Relaxed surfaces of ThRu2Si2 (I4/mmm)

Miller indices refer to the conventional cell with roughly a = 4.2 Å, c = 9.8 Å. A slab's termination, or an adsorbate's site, needn't be the most stable one. Unless it was free, the lattice is the bulk crystal's, which may come from another functional.

A (001) slab with N added as an adsorbate (1 N, 8 Ru, 8 Si and 4 Th atoms), relaxed in RPBE with the first 13 atoms held:
21
Lattice="5.9926 0 0 0 5.9926 0 0 0 25.4547" pbc="T T F"
Th 0 0 7.028
Si 2.996 0 7.827
Si 0 2.996 7.827
Ru 1.527 1.527 9.003
Ru 4.465 1.527 9.003
Ru 1.527 4.465 9.003
Ru 4.465 4.465 9.003
Si 0 0 10.162
Si 2.996 2.996 10.252
Th 2.996 0 11.477
Th 0 2.996 11.477
Si 0 0 12.702
Si 2.996 2.996 12.792
Ru 1.467 1.489 13.908
Ru 4.491 1.467 13.858
Ru 1.467 4.504 13.908
Ru 4.491 4.526 13.858
Si 2.967 0 15.002
Si 5.983 2.996 15.073
Th 3.276 2.996 16.232
N 5.333 2.997 16.677

A (001) slab (8 Ru, 8 Si and 4 Th atoms), relaxed in RPBE with the first 13 atoms held:
20
Lattice="5.9926 0 0 0 5.9926 0 0 0 25.4547" pbc="T T F"
Th 0 0 7.028
Si 2.996 0 7.827
Si 0 2.996 7.827
Ru 1.527 1.527 9.003
Ru 4.465 1.527 9.003
Ru 1.527 4.465 9.003
Ru 4.465 4.465 9.003
Si 0 0 10.162
Si 2.996 2.996 10.252
Th 2.996 0 11.477
Th 0 2.996 11.477
Si 0 0 12.702
Si 2.996 2.996 12.792
Ru 1.468 1.467 13.949
Ru 4.525 1.468 13.949
Ru 1.468 4.526 13.949
Ru 4.525 4.524 13.949
Si 2.998 0 15.124
Si 0.001 2.996 15.123
Th 2.997 2.996 15.927
